Relaxed crystal structures

La2PtH4O2 (Fmmm), relaxed in r2SCAN:
{"group": "Fmmm", "cell": {"a": 5.779, "b": 5.762, "c": 14.009}, "sites": [["La", "8i", 0, 0, 0.3373], ["Pt", "4a", 0, 0, 0], ["O", "8f", 0.25, 0.25, 0.25], ["H", "8g", 0.2829, 0, 0], ["H", "8i", 0, 0, 0.1168]]}

La2PdH2O2 (I4/mmm), relaxed in r2SCAN:
{"group": "I4/mmm", "cell": {"a": 3.954, "c": 14.332}, "sites": [["La", "4e", 0, 0, 0.339], ["Pd", "2a", 0, 0, 0], ["O", "4d", 0, 0.5, 0.25], ["H", "4e", 0, 0, 0.1148]]}

La2PdH2O2 (Cmce), relaxed in r2SCAN:
{"group": "Cmce", "cell": {"a": 12.664, "b": 5.768, "c": 5.767}, "sites": [["La", "8d", 0.3464, 0, 0], ["Pd", "4a", 0, 0, 0], ["O", "8e", 0.25, 0.2509, 0.25], ["H", "8f", 0, 0.2096, 0.2096]]}

La2PtH4O2 (Cmce), relaxed in r2SCAN:
{"group": "Cmce", "cell": {"a": 13.827, "b": 5.698, "c": 5.699}, "sites": [["La", "8d", 0.3404, 0, 0], ["Pt", "4a", 0, 0, 0], ["O", "8e", 0.25, 0.2501, 0.25], ["H", "8f", 0, 0.2088, 0.209], ["H", "8d", 0.1182, 0, 0]]}

La2PtH3O2 (C2/m), relaxed in r2SCAN:
{"group": "C2/m", "cell": {"a": 14.466, "b": 3.942, "c": 8.077, "beta": 106.07}, "sites": [["La", "4i", 0.6578, 0, 0.3324], ["La", "4i", 0.6599, 0, 0.8276], ["Pt", "2a", 0, 0, 0], ["Pt", "2c", 0, 0, 0.5], ["O", "4i", 0.2496, 0, 0.3754], ["O", "4i", 0.2526, 0, 0.8757], ["H", "4i", 0.0001, 0, 0.2093], ["H", "4i", 0.1174, 0, 0.0579], ["H", "4i", 0.1178, 0, 0.5615]]}

La2PdH3O2 (C2/m), relaxed in r2SCAN:
{"group": "C2/m", "cell": {"a": 14.733, "b": 3.937, "c": 8.025, "beta": 105.74}, "sites": [["La", "4i", 0.6596, 0, 0.3332], ["La", "4i", 0.6617, 0, 0.828], ["Pd", "2a", 0, 0, 0], ["Pd", "2c", 0, 0, 0.5], ["O", "4i", 0.2492, 0, 0.375], ["O", "4i", 0.2527, 0, 0.876], ["H", "4i", 0.0005, 0, 0.2135], ["H", "4i", 0.1151, 0, 0.0561], ["H", "4i", 0.1165, 0, 0.5604]]}

La2PdH3O2 (C2/m), relaxed in r2SCAN:
{"group": "C2/m", "cell": {"a": 5.717, "b": 13.31, "c": 5.722, "beta": 90.8}, "sites": [["La", "4g", 0, 0.3409, 0], ["La", "4h", 0, 0.8446, 0.5], ["Pd", "2a", 0, 0, 0], ["Pd", "2d", 0.5, 0, 0.5], ["O", "8j", 0.2514, 0.2492, 0.2551], ["H", "4i", 0.2149, 0, 0.2145], ["H", "4i", 0.2931, 0, 0.7099], ["H", "4g", 0, 0.1224, 0]]}

La2PdH4O2 (Cmce), relaxed in r2SCAN:
{"group": "Cmce", "cell": {"a": 13.976, "b": 5.672, "c": 5.671}, "sites": [["La", "8d", 0.3396, 0, 0], ["Pd", "4a", 0, 0, 0], ["O", "8e", 0.25, 0.2504, 0.25], ["H", "8f", 0, 0.2108, 0.2112], ["H", "8d", 0.1169, 0, 0]]}
